Relaxed surfaces of Ge2Nb2O7 (P21)

Miller indices refer to the conventional cell with roughly a = 8.0 Å, b = 5.8 Å, c = 13.7 Å, beta = 95.8°. A slab's termination, or an adsorbate's site, needn't be the most stable one. Unless it was free, the lattice is the bulk crystal's, which may come from another functional.

A (001) slab with H added as an adsorbate (8 Ge, 1 H, 8 Nb and 28 O atoms, net moment 1 μB), relaxed in r2SCAN with the first 32 atoms held:
45
Lattice="5.6976 0 0 0 7.9082 0 0 0 26.6085" pbc="T T F"
Ge 2.558 5.428 5.659
O 1.148 4.524 6.37
O 0.985 0.86 6.489
O 3.911 4.667 6.6
O 3.747 0.472 6.844
Ge 2.399 1.748 7.312
Nb 5.355 0.426 7.731
Nb 5.462 4.542 7.652
O 5.603 6.494 7.899
O 5.348 2.662 8.154
O 1.717 0.747 9.013
O 1.402 4.583 9.139
O 4.429 4.748 9.486
O 4.583 0.699 9.566
Ge 5.189 2.436 10.141
Nb 2.611 4.536 10.444
O 3.182 2.633 10.503
Nb 2.667 0.597 10.621
O 3.075 6.566 10.62
Ge 5.061 6.133 10.674
O 1.349 0.689 11.866
O 1.61 4.402 12.035
O 4.459 4.87 12.073
O 4.198 0.674 12.243
Ge 2.212 3.138 13.435
Nb 5.515 0.766 13.487
O 0.227 2.705 13.488
O 0.333 6.639 13.606
Nb 5.459 4.735 13.665
Ge 2.34 6.835 13.967
O 1.735 0.664 14.543
O 1.58 4.524 14.623
O 4.262 4.722 14.986
O 4.567 0.653 15.207
O 2.444 6.624 15.946
Nb 2.708 0.907 16.274
O 2.745 2.792 16.263
Nb 2.649 4.707 16.476
Ge 5.306 7.65 16.825
O 0.866 1.097 17.283
H 0.527 1.995 17.421
O 1.066 4.61 17.519
O 3.865 0.449 17.688
O 3.987 4.884 17.762
Ge 5.545 5.529 18.49

A (001) slab with H added as an adsorbate (8 Ge, 1 H, 8 Nb and 28 O atoms, net moment 1 μB), relaxed in r2SCAN with the first 32 atoms held:
45
Lattice="5.6976 0 0 0 7.9082 0 0 0 26.6085" pbc="T T F"
Ge 2.558 5.428 5.659
O 1.148 4.524 6.37
O 0.985 0.86 6.489
O 3.911 4.667 6.6
O 3.747 0.472 6.844
Ge 2.399 1.748 7.312
Nb 5.355 0.426 7.731
Nb 5.462 4.542 7.652
O 5.603 6.494 7.899
O 5.348 2.662 8.154
O 1.717 0.747 9.013
O 1.402 4.583 9.139
O 4.429 4.748 9.486
O 4.583 0.699 9.566
Ge 5.189 2.436 10.141
Nb 2.611 4.536 10.444
O 3.182 2.633 10.503
Nb 2.667 0.597 10.621
O 3.075 6.566 10.62
Ge 5.061 6.133 10.674
O 1.349 0.689 11.866
O 1.61 4.402 12.035
O 4.459 4.87 12.073
O 4.198 0.674 12.243
Ge 2.212 3.138 13.435
Nb 5.515 0.766 13.487
O 0.227 2.705 13.488
O 0.333 6.639 13.606
Nb 5.459 4.735 13.665
Ge 2.34 6.835 13.967
O 1.735 0.664 14.543
O 1.58 4.524 14.623
O 4.256 4.711 14.965
O 4.583 0.598 15.137
O 2.471 6.633 15.93
O 2.781 2.763 16.198
Nb 2.509 0.954 16.345
Nb 2.606 4.738 16.481
Ge 5.25 7.656 16.89
O 0.892 0.915 17.249
O 1.073 4.619 17.488
O 3.801 0.479 17.641
O 3.947 4.855 17.743
H 5.606 6.646 18.269
Ge 5.479 4.978 18.776

A (001) slab with H added as an adsorbate (8 Ge, 1 H, 8 Nb and 28 O atoms, net moment 1 μB), relaxed in r2SCAN with the first 32 atoms held:
45
Lattice="5.6976 0 0 0 7.9082 0 0 0 26.6085" pbc="T T F"
Ge 2.558 5.428 5.659
O 1.148 4.524 6.37
O 0.985 0.86 6.489
O 3.911 4.667 6.6
O 3.747 0.472 6.844
Ge 2.399 1.748 7.312
Nb 5.355 0.426 7.731
Nb 5.462 4.542 7.652
O 5.603 6.494 7.899
O 5.348 2.662 8.154
O 1.717 0.747 9.013
O 1.402 4.583 9.139
O 4.429 4.748 9.486
O 4.583 0.699 9.566
Ge 5.189 2.436 10.141
Nb 2.611 4.536 10.444
O 3.182 2.633 10.503
Nb 2.667 0.597 10.621
O 3.075 6.566 10.62
Ge 5.061 6.133 10.674
O 1.349 0.689 11.866
O 1.61 4.402 12.035
O 4.459 4.87 12.073
O 4.198 0.674 12.243
Ge 2.212 3.138 13.435
Nb 5.515 0.766 13.487
O 0.227 2.705 13.488
O 0.333 6.639 13.606
Nb 5.459 4.735 13.665
Ge 2.34 6.835 13.967
O 1.735 0.664 14.543
O 1.58 4.524 14.623
O 4.243 4.694 14.991
O 4.53 0.66 15.247
O 2.458 6.632 15.946
O 2.668 2.727 16.313
Nb 2.484 0.903 16.36
Nb 2.649 4.729 16.447
H 5.493 6.336 16.637
Ge 5.168 7.791 16.757
O 0.845 0.833 17.307
O 1.069 4.674 17.513
O 3.776 0.396 17.698
O 4.013 4.754 17.741
Ge 5.464 4 18.56

A (001) slab with H added as an adsorbate (8 Ge, 1 H, 8 Nb and 28 O atoms, net moment 1 μB), relaxed in r2SCAN with the first 32 atoms held:
45
Lattice="5.6976 0 0 0 7.9082 0 0 0 26.6085" pbc="T T F"
Ge 2.558 5.428 5.659
O 1.148 4.524 6.37
O 0.985 0.86 6.489
O 3.911 4.667 6.6
O 3.747 0.472 6.844
Ge 2.399 1.748 7.312
Nb 5.355 0.426 7.731
Nb 5.462 4.542 7.652
O 5.603 6.494 7.899
O 5.348 2.662 8.154
O 1.717 0.747 9.013
O 1.402 4.583 9.139
O 4.429 4.748 9.486
O 4.583 0.699 9.566
Ge 5.189 2.436 10.141
Nb 2.611 4.536 10.444
O 3.182 2.633 10.503
Nb 2.667 0.597 10.621
O 3.075 6.566 10.62
Ge 5.061 6.133 10.674
O 1.349 0.689 11.866
O 1.61 4.402 12.035
O 4.459 4.87 12.073
O 4.198 0.674 12.243
Ge 2.212 3.138 13.435
Nb 5.515 0.766 13.487
O 0.227 2.705 13.488
O 0.333 6.639 13.606
Nb 5.459 4.735 13.665
Ge 2.34 6.835 13.967
O 1.735 0.664 14.543
O 1.58 4.524 14.623
O 4.246 4.622 14.949
O 4.539 0.753 15.166
H 5.152 0.69 15.938
O 2.531 6.621 15.866
O 2.58 2.681 16.37
Nb 2.413 0.799 16.454
Nb 2.585 4.692 16.493
O 0.739 0.604 17.252
O 1.062 4.872 17.509
O 3.956 4.913 17.706
O 3.698 0.42 17.761
Ge 5.272 0.208 18.703
Ge 5.435 5.219 18.767

A (001) slab (8 Ge, 8 Nb and 28 O atoms), relaxed in r2SCAN with the first 32 atoms held:
44
Lattice="5.6976 0 0 0 7.9082 0 0 0 26.6085" pbc="T T F"
Ge 2.558 5.428 5.659
O 1.148 4.524 6.37
O 0.985 0.86 6.489
O 3.911 4.667 6.6
O 3.747 0.472 6.844
Ge 2.399 1.748 7.312
Nb 5.355 0.426 7.731
Nb 5.462 4.542 7.652
O 5.603 6.494 7.899
O 5.348 2.662 8.154
O 1.717 0.747 9.013
O 1.402 4.583 9.139
O 4.429 4.748 9.486
O 4.583 0.699 9.566
Ge 5.189 2.436 10.141
Nb 2.611 4.536 10.444
O 3.182 2.633 10.503
Nb 2.667 0.597 10.621
O 3.075 6.566 10.62
Ge 5.061 6.133 10.674
O 1.349 0.689 11.866
O 1.61 4.402 12.035
O 4.459 4.87 12.073
O 4.198 0.674 12.243
Ge 2.212 3.138 13.435
Nb 5.515 0.766 13.487
O 0.227 2.705 13.488
O 0.333 6.639 13.606
Nb 5.459 4.735 13.665
Ge 2.34 6.835 13.967
O 1.735 0.664 14.543
O 1.58 4.524 14.623
O 4.257 4.709 14.966
O 4.606 0.571 15.15
O 2.476 6.629 15.929
O 2.728 2.763 16.201
Nb 2.451 0.942 16.38
Nb 2.588 4.719 16.481
Ge 5.19 7.636 16.824
O 0.844 0.891 17.268
O 1.048 4.68 17.489
O 3.772 0.508 17.637
O 3.927 4.839 17.75
Ge 5.456 5.565 18.468
